Relaxed point defects in Y2HfO5 (Cmcm)

Each is one defect in a periodic cell, named by the atoms that it adds and removes. Nearby atoms may have rearranged, and its site needn't be the most stable one. Unless it was free, the lattice is the bulk crystal's, which may come from another functional.

One interstitial Si atom (Hf10O50SiY20, charge +2), loosely relaxed in r2SCAN:
81
Lattice="0 0 -10.8348 0 11.1871 0 10.2271 5.5936 0" pbc="T T T"
Y 4.092 12.745 -10.18
Y 8.259 12.701 -10.151
Y 2.103 7.139 -10.09
Y 6.074 7.141 -10.091
Y 10.147 7.109 -10.15
O 0.05 7.921 -9.877
O 8.128 7.92 -9.879
O 4.088 8.075 -9.94
O 2.034 2.296 -9.793
O 6.147 13.486 -9.792
O 0.029 10.623 -9.552
O 8.15 10.623 -9.552
O 1.707 5.02 -9.527
O 6.476 5.022 -9.528
O 4.09 10.698 -9.543
O 4.088 3.52 -8.256
Hf 1.828 3.541 -8.226
Hf 6.347 3.543 -8.226
O 10.137 8.535 -8.126
O 2.076 8.595 -8.11
O 6.104 8.593 -8.11
Hf 0.069 9.212 -8.134
Hf 8.11 9.212 -8.135
Hf 4.09 9.269 -8.135
O 8.268 14.133 -8.127
Si 4.09 5.26 -7.771
O 2.636 5.071 -6.799
O 5.543 5.073 -6.797
O 8.21 10.632 -6.711
O 4.09 10.71 -6.711
O 10.196 16.226 -6.711
O 2.044 2.407 -6.444
O 0.021 7.918 -6.374
O 8.156 7.919 -6.372
O 6.136 13.595 -6.446
O 4.089 8.049 -6.31
Y 10.204 7.141 -6.123
Y 2.076 7.244 -6.102
Y 6.101 7.244 -6.1
Y 8.202 12.732 -6.124
Y 4.091 12.775 -6.089
Y 2.057 4.024 -4.664
Y 6.12 4.021 -4.664
Y 8.185 9.624 -4.689
Y 4.09 9.666 -4.67
Y 10.222 15.216 -4.69
O 0.013 3.249 -4.481
O 2.048 8.847 -4.452
O 6.132 8.847 -4.451
O 8.166 14.437 -4.482
O 4.089 3.266 -4.449
O 1.979 6.128 -4.168
O 6.202 6.126 -4.167
O 0.024 0.545 -4.131
O 8.155 11.733 -4.132
O 4.088 11.79 -4.129
O 2.05 2.668 -2.715
Hf 2.049 7.555 -2.705
Hf 6.13 7.555 -2.705
Hf 10.212 7.561 -2.714
O 4.089 8.189 -2.732
O 8.187 8.183 -2.721
Hf 4.091 13.205 -2.694
Hf 8.196 13.153 -2.715
O 10.22 13.778 -2.721
O 6.13 13.855 -2.715
O 2.117 6.122 -1.29
O 6.062 6.122 -1.289
O 10.21 6.118 -1.312
O 8.196 11.711 -1.313
O 4.088 11.764 -1.299
O 2.049 8.821 -0.988
O 6.131 8.821 -0.989
O 10.219 8.807 -0.952
O 8.188 14.402 -0.952
O 4.089 3.27 -0.924
Y 2.007 4.042 -0.735
Y 6.171 4.041 -0.735
Y 0.016 9.598 -0.726
Y 4.09 9.627 -0.743
Y 8.164 9.599 -0.726

One interstitial Si atom (Hf10O50SiY20, charge +4), loosely relaxed in r2SCAN:
81
Lattice="0 0 -10.8348 0 11.1871 0 10.2271 5.5936 0" pbc="T T T"
Y 0.003 1.664 -10.176
Y 4.077 12.849 -10.176
Y 2.038 7.072 -10.073
Y 6.16 7.123 -10.142
Y 8.147 12.72 -10.142
O 2.04 2.395 -9.953
O 8.189 7.923 -9.89
O 4.12 8.024 -9.856
O 6.116 13.518 -9.891
O 10.184 13.624 -9.857
O 6.14 5.03 -9.552
Si 2.041 10.015 -9.598
O 8.169 10.626 -9.552
O 2.039 5.034 -9.547
O 0.585 10.722 -9.454
O 3.5 10.719 -9.459
O 2.04 8.886 -8.363
O 0.016 2.938 -8.145
O 4.061 2.937 -8.144
Hf 2.038 3.573 -8.138
Hf 6.053 3.609 -8.13
O 6.216 8.566 -8.129
Hf 8.252 9.204 -8.131
O 8.091 14.16 -8.127
Hf 4.326 9.139 -8.037
Hf 9.98 14.734 -8.036
O 2.04 4.985 -6.719
O 6.085 5.011 -6.707
O 4.298 10.607 -6.734
O 8.219 10.604 -6.706
O 10.005 16.201 -6.732
O 0.022 7.871 -6.528
O 4.056 7.869 -6.529
O 2.039 2.284 -6.403
O 8.182 7.908 -6.382
O 6.122 13.501 -6.381
Y 2.04 7.043 -6.157
Y 6.179 7.083 -6.121
Y 10.207 7.125 -6.133
Y 4.098 12.718 -6.134
Y 8.125 12.676 -6.121
Y 2.039 3.904 -4.732
Y 6.139 3.98 -4.71
Y 0 9.608 -4.705
Y 4.081 9.607 -4.707
Y 8.167 9.571 -4.708
O 2.04 8.734 -4.583
O 4.095 3.182 -4.461
O 6.088 8.779 -4.454
O 10.212 8.774 -4.461
O 8.219 14.373 -4.454
O 2.04 6.052 -4.162
O 0.077 0.482 -4.114
O 6.156 6.09 -4.125
O 4.002 11.669 -4.116
O 8.149 11.683 -4.126
Hf 2.04 7.47 -2.859
Hf 0.003 1.931 -2.728
O 2.04 2.569 -2.709
Hf 6.212 7.515 -2.727
O 8.182 8.134 -2.731
Hf 4.077 13.118 -2.729
Hf 8.093 13.109 -2.729
O 6.124 13.729 -2.732
O 0.127 8.282 -2.65
O 3.954 8.281 -2.648
O 6.093 6.125 -1.299
O 10.102 6.116 -1.255
O 4.205 11.711 -1.256
O 8.215 11.719 -1.298
O 2.037 6.293 -1.247
O 0.015 3.243 -0.99
O 4.063 3.243 -0.99
O 6.179 8.816 -0.993
O 8.128 14.41 -0.996
Y 4.218 9.612 -0.855
Y 10.09 15.204 -0.858
Y 2.039 4.064 -0.772
Y 6.102 4.026 -0.737
Y 8.205 9.619 -0.736
O 2.039 9.307 -0.261

One interstitial Si atom (Hf10O50SiY20), loosely relaxed in r2SCAN:
81
Lattice="0 0 -10.8348 0 11.1871 0 10.2271 5.5936 0" pbc="T T T"
Y 2.087 7.08 -10.166
Y 0.002 1.631 -10.09
Y 6.119 7.176 -10.1
Y 4.08 12.749 -10.12
Y 8.141 12.747 -10.14
O 2.055 2.409 -9.976
O 0.003 7.898 -9.933
O 8.171 7.949 -9.861
O 4.077 7.963 -9.905
O 6.123 13.549 -9.891
O 2.084 5.016 -9.557
O 4.18 10.635 -9.567
O 8.126 10.659 -9.559
O 6.149 5.055 -9.535
O 0.123 10.629 -9.447
O 4.091 2.954 -8.129
Hf 2.035 3.607 -8.128
Hf 6.13 3.609 -8.129
O 2.041 8.088 -8.13
O 6.086 8.58 -8.13
O 10.198 8.728 -8.129
Hf 0.102 8.885 -8.13
Hf 3.954 9.227 -8.129
Hf 8.123 9.248 -8.129
Si 1.361 11.1 -8.127
O 8.193 14.1 -8.13
O 0.116 10.63 -6.812
O 2.083 5.017 -6.701
O 6.147 5.055 -6.725
O 4.188 10.635 -6.692
O 8.127 10.658 -6.699
O 4.076 7.963 -6.354
O 8.17 7.95 -6.396
O 6.122 13.549 -6.368
O 2.055 2.41 -6.281
O 0.004 7.898 -6.327
Y 0.001 1.631 -6.166
Y 6.119 7.176 -6.159
Y 2.087 7.081 -6.093
Y 4.08 12.748 -6.139
Y 8.141 12.747 -6.119
Y 2.048 4.011 -4.667
Y 6.133 4.046 -4.706
Y 0.012 9.621 -4.685
Y 4.105 9.63 -4.699
Y 8.173 9.629 -4.696
O 6.142 8.845 -4.453
O 2.046 8.851 -4.455
O 8.19 14.454 -4.47
O 4.105 3.261 -4.434
O 10.211 8.847 -4.444
O 10.204 6.135 -4.158
O 2.048 6.124 -4.091
O 6.125 6.147 -4.137
O 4.088 11.736 -4.126
O 8.183 11.741 -4.115
O 2.036 2.579 -2.712
Hf 2.062 7.582 -2.712
Hf 6.135 7.563 -2.712
Hf 10.211 7.551 -2.712
O 4.093 8.2 -2.712
O 8.177 8.191 -2.711
O 0 8.257 -2.712
Hf 4.101 13.163 -2.712
Hf 8.175 13.179 -2.712
O 6.155 13.801 -2.713
O 2.046 6.123 -1.334
O 6.124 6.146 -1.288
O 10.204 6.135 -1.265
O 4.092 11.736 -1.299
O 8.183 11.741 -1.309
O 4.104 3.261 -0.99
O 6.142 8.845 -0.971
O 10.211 8.847 -0.978
O 2.047 8.85 -0.969
O 8.19 14.454 -0.954
Y 2.048 4.011 -0.756
Y 6.133 4.046 -0.718
Y 0.013 9.621 -0.739
Y 4.105 9.63 -0.726
Y 8.173 9.629 -0.727

One interstitial Si atom (Hf10O50SiY20, charge -2), loosely relaxed in r2SCAN:
81
Lattice="0 0 -10.8348 0 11.1871 0 10.2271 5.5936 0" pbc="T T T"
Y 2.138 7.239 -10.161
Y 6.041 7.174 -10.125
Y 10.213 7.19 -10.128
Y 4.082 12.809 -10.141
Y 8.172 12.797 -10.124
O 4.1 8.244 -10.017
O 2.032 2.388 -9.897
O 0.012 7.965 -9.921
O 8.158 7.972 -9.907
O 6.123 13.566 -9.882
O 0.02 10.664 -9.557
O 8.185 10.67 -9.55
O 1.911 5.099 -9.474
O 6.52 5.078 -9.512
O 4.076 10.748 -9.522
Si 3.977 5.209 -9.396
O 2.052 8.592 -8.156
Hf 8.187 9.211 -8.157
Hf 4.087 9.255 -8.176
Hf 10.2 14.8 -8.161
Hf 2.161 3.543 -8.087
Hf 5.96 3.645 -8.143
O 10.222 8.535 -8.132
O 6.127 8.599 -8.148
O 8.205 14.122 -8.136
O 4.065 2.542 -8.003
O 1.949 4.975 -6.673
O 6.214 5.006 -6.67
O 4.099 10.605 -6.697
O 8.176 10.65 -6.736
O 10.214 16.237 -6.735
O 0.021 7.93 -6.403
O 4.084 7.938 -6.386
O 8.158 7.936 -6.404
O 6.135 13.532 -6.359
O 2.03 2.307 -6.328
Y 2.062 7.106 -6.213
Y 6.11 7.121 -6.199
Y 10.205 7.158 -6.153
Y 8.177 12.772 -6.178
Y 4.103 12.675 -6.087
Y 2.029 4.016 -4.685
Y 6.144 4.023 -4.697
Y 0.003 9.623 -4.735
Y 4.085 9.561 -4.725
Y 8.17 9.635 -4.734
O 4.087 3.233 -4.483
O 2.029 8.826 -4.501
O 6.145 8.836 -4.494
O 10.203 8.849 -4.478
O 8.195 14.447 -4.483
O 2.068 6.142 -4.153
O 6.111 6.147 -4.148
O 10.213 6.138 -4.132
O 4.084 11.635 -4.089
O 8.186 11.737 -4.144
O 2.024 2.592 -2.752
Hf 4.098 13.152 -2.757
O 6.148 13.76 -2.771
Hf 0.004 1.993 -2.716
Hf 2.02 7.583 -2.739
Hf 6.15 7.585 -2.73
O 4.084 8.193 -2.735
O 8.19 8.231 -2.73
Hf 8.163 13.175 -2.722
O 10.212 13.824 -2.735
O 1.93 6.174 -1.326
O 6.214 6.178 -1.322
O 10.21 6.158 -1.305
O 8.175 11.749 -1.307
O 4.089 11.776 -1.303
O 4.092 3.219 -1.159
O 0.024 3.277 -0.977
O 2.034 8.909 -1.036
O 6.144 8.907 -1.034
O 8.146 14.457 -0.986
Y 4.095 9.7 -0.791
Y 2.133 4.083 -0.697
Y 6.05 4.1 -0.656
Y 8.193 9.642 -0.729
Y 10.199 15.233 -0.736

One interstitial Si atom (Hf10O50SiY20, charge -1, atomic moments summing to 0.5 μB), loosely relaxed in r2SCAN:
81
Lattice="0 0 -10.8348 0 11.1871 0 10.2271 5.5936 0" pbc="T T T"
Y 2.11 7.263 -10.194
Y 6.06 7.177 -10.15
Y 10.216 7.189 -10.126
Y 4.081 12.779 -10.134
Y 8.173 12.784 -10.129
O 4.097 8.215 -9.995
O 2.041 2.413 -9.91
O 0.003 7.964 -9.919
O 8.162 7.964 -9.908
O 6.117 13.574 -9.903
O 0.022 10.664 -9.558
O 8.183 10.665 -9.552
O 1.999 5.102 -9.489
O 6.455 5.064 -9.518
O 4.076 10.73 -9.53
Si 3.936 5.228 -9.352
O 2.048 8.585 -8.161
Hf 8.185 9.208 -8.155
Hf 4.087 9.259 -8.166
Hf 10.202 14.804 -8.159
O 0.006 2.948 -8.136
Hf 2.161 3.516 -8.075
Hf 6.015 3.599 -8.128
O 6.124 8.587 -8.15
O 8.18 14.134 -8.139
O 4.086 2.532 -8.021
O 2.014 4.987 -6.699
O 6.127 5.015 -6.696
O 4.098 10.611 -6.687
O 8.181 10.644 -6.736
O 10.206 16.237 -6.735
O 0.014 7.933 -6.409
O 4.082 7.927 -6.406
O 8.162 7.935 -6.406
O 2.037 2.307 -6.332
O 6.147 13.53 -6.35
Y 2.053 7.121 -6.196
Y 6.116 7.134 -6.185
Y 10.205 7.158 -6.155
Y 8.186 12.761 -6.168
Y 4.11 12.683 -6.078
Y 2.034 4.019 -4.695
Y 6.14 4.027 -4.703
Y 4.085 9.572 -4.716
Y 8.173 9.63 -4.732
Y 10.225 15.216 -4.734
O 4.087 3.238 -4.466
O 2.03 8.829 -4.502
O 6.141 8.839 -4.494
O 10.211 8.847 -4.481
O 8.189 14.445 -4.482
O 2.052 6.139 -4.154
O 6.13 6.145 -4.151
O 10.218 6.138 -4.134
O 4.091 11.66 -4.07
O 8.18 11.736 -4.142
O 2.028 2.62 -2.727
Hf 2.02 7.583 -2.75
Hf 6.147 7.582 -2.739
Hf 10.219 7.585 -2.725
O 4.083 8.192 -2.734
O 8.186 8.225 -2.734
Hf 4.099 13.173 -2.731
Hf 8.172 13.175 -2.727
O 6.144 13.791 -2.737
O 10.214 13.821 -2.738
O 1.935 6.168 -1.33
O 6.204 6.168 -1.328
O 10.216 6.165 -1.305
O 4.09 11.781 -1.299
O 8.168 11.751 -1.308
O 4.088 3.257 -1.071
O 0.004 3.278 -0.98
O 2.038 8.902 -1.033
O 6.137 8.89 -1.026
O 8.166 14.458 -0.987
Y 2.063 4.063 -0.758
Y 4.096 9.696 -0.782
Y 6.113 4.08 -0.701
Y 8.179 9.643 -0.732
Y 10.207 15.243 -0.74

One interstitial Si atom (Hf10O50SiY20, charge +1, atomic moments summing to 0.6 μB), loosely relaxed in r2SCAN:
81
Lattice="0 0 -10.8348 0 11.1871 0 10.2271 5.5936 0" pbc="T T T"
Y 8.105 12.721 -10.158
Y 2.08 7.129 -10.141
Y 6.127 7.152 -10.118
Y 10.221 7.245 -10.132
Y 4.063 12.74 -10.119
O 2.034 2.412 -9.951
O 4.09 7.94 -9.883
O 8.176 7.933 -9.867
O 6.101 13.536 -9.885
O 10.192 13.488 -9.902
O 2.066 5.053 -9.553
O 4.237 10.623 -9.57
O 8.129 10.641 -9.563
O 6.151 5.041 -9.539
O 0.334 10.592 -9.403
O 4.067 2.979 -8.13
Hf 2.026 3.643 -8.13
Hf 6.076 3.61 -8.129
O 2.012 8.39 -8.13
O 6.119 8.559 -8.129
O 10.199 8.719 -8.129
Hf 4.109 9.22 -8.129
Hf 8.15 9.241 -8.129
Si 1.428 11.214 -8.129
O 8.16 14.11 -8.129
Hf 10.181 14.482 -8.129
O 0.335 10.592 -6.855
O 6.15 5.041 -6.72
O 2.064 5.052 -6.706
O 4.238 10.622 -6.689
O 8.129 10.641 -6.695
O 4.09 7.939 -6.375
O 8.176 7.933 -6.391
O 6.101 13.536 -6.374
O 10.193 13.488 -6.357
O 2.034 2.412 -6.308
Y 2.08 7.129 -6.117
Y 6.127 7.152 -6.14
Y 10.221 7.245 -6.127
Y 4.064 12.74 -6.139
Y 8.106 12.721 -6.1
Y 2.046 4.034 -4.675
Y 6.119 4.033 -4.7
Y 0.015 9.598 -4.665
Y 4.113 9.623 -4.697
Y 8.165 9.621 -4.687
O 2.049 8.848 -4.468
O 8.184 14.442 -4.473
O 4.086 3.251 -4.441
O 6.142 8.829 -4.45
O 10.212 8.832 -4.449
O 10.186 6.118 -4.166
O 2.043 6.144 -4.111
O 6.126 6.13 -4.132
O 4.061 11.73 -4.129
O 8.167 11.731 -4.109
O 2.022 2.584 -2.712
Hf 6.135 7.549 -2.712
Hf 10.209 7.542 -2.712
Hf 2.073 7.576 -2.712
O 4.09 8.195 -2.712
O 8.182 8.182 -2.711
O 0.002 8.273 -2.712
Hf 4.078 13.156 -2.712
Hf 8.158 13.176 -2.712
O 6.142 13.791 -2.712
O 2.04 6.144 -1.313
O 6.125 6.13 -1.292
O 10.186 6.118 -1.257
O 4.062 11.73 -1.295
O 8.166 11.731 -1.314
O 4.086 3.251 -0.983
O 2.049 8.848 -0.956
O 6.142 8.829 -0.974
O 10.212 8.832 -0.974
O 8.184 14.442 -0.951
Y 0.015 9.598 -0.759
Y 2.046 4.034 -0.75
Y 6.119 4.033 -0.723
Y 4.113 9.623 -0.727
Y 8.165 9.621 -0.737

One interstitial Si atom (Hf10O50SiY20, charge +3, atomic moments summing to 0.5 μB), loosely relaxed in r2SCAN:
81
Lattice="0 0 -10.8348 0 11.1871 0 10.2271 5.5936 0" pbc="T T T"
Y 10.147 7.108 -10.162
Y 4.09 12.705 -10.195
Y 8.259 12.702 -10.163
Y 2.06 7.168 -10.138
Y 6.118 7.168 -10.138
O 0.034 7.935 -9.886
O 8.144 7.935 -9.887
O 4.089 7.975 -9.894
O 2.04 2.288 -9.782
O 6.139 13.476 -9.782
O 0.02 10.629 -9.562
O 8.159 10.629 -9.562
O 4.091 10.655 -9.566
O 1.876 5.045 -9.496
O 6.305 5.045 -9.496
Hf 1.799 3.517 -8.238
O 4.089 3.488 -8.196
Hf 6.379 3.517 -8.239
O 2.072 8.583 -8.116
O 6.108 8.583 -8.117
O 10.129 8.563 -8.142
Hf 0.08 9.229 -8.137
Hf 8.099 9.229 -8.138
Hf 4.089 9.253 -8.136
O 8.278 14.158 -8.142
Si 4.089 5.078 -7.614
O 2.65 5.108 -6.787
O 5.528 5.109 -6.787
O 8.198 10.648 -6.716
O 4.09 10.692 -6.715
O 10.209 16.241 -6.715
O 2.048 2.44 -6.451
O 6.13 13.628 -6.452
O 0.006 7.94 -6.376
O 8.173 7.941 -6.375
O 4.089 7.993 -6.351
Y 10.206 7.151 -6.118
Y 2.046 7.27 -6.084
Y 6.133 7.27 -6.084
Y 8.199 12.745 -6.119
Y 4.09 12.765 -6.089
Y 8.191 9.642 -4.688
Y 4.089 9.66 -4.677
Y 10.215 15.236 -4.689
Y 2.052 4.022 -4.627
Y 6.127 4.021 -4.627
O 0.015 3.26 -4.477
O 4.09 3.257 -4.457
O 2.045 8.852 -4.46
O 6.134 8.852 -4.46
O 8.165 14.447 -4.478
O 1.968 6.132 -4.174
O 6.212 6.131 -4.174
O 0.025 0.561 -4.135
O 8.153 11.748 -4.135
O 4.088 11.779 -4.137
O 2.057 2.673 -2.713
Hf 2.042 7.557 -2.714
Hf 6.138 7.556 -2.714
Hf 10.206 7.569 -2.714
O 4.09 8.182 -2.738
O 8.188 8.198 -2.722
Hf 4.09 13.189 -2.698
Hf 8.201 13.162 -2.714
O 10.218 13.791 -2.722
O 6.122 13.86 -2.713
O 2.083 6.116 -1.307
O 6.096 6.115 -1.307
O 10.201 6.126 -1.317
O 4.089 11.734 -1.31
O 8.204 11.719 -1.318
O 2.046 8.817 -0.989
O 6.133 8.817 -0.989
O 0.006 3.224 -0.946
O 4.09 3.242 -0.918
O 8.173 14.412 -0.947
Y 2.026 4.041 -0.738
Y 6.153 4.04 -0.738
Y 0.005 9.609 -0.738
Y 4.089 9.599 -0.746
Y 8.175 9.609 -0.739
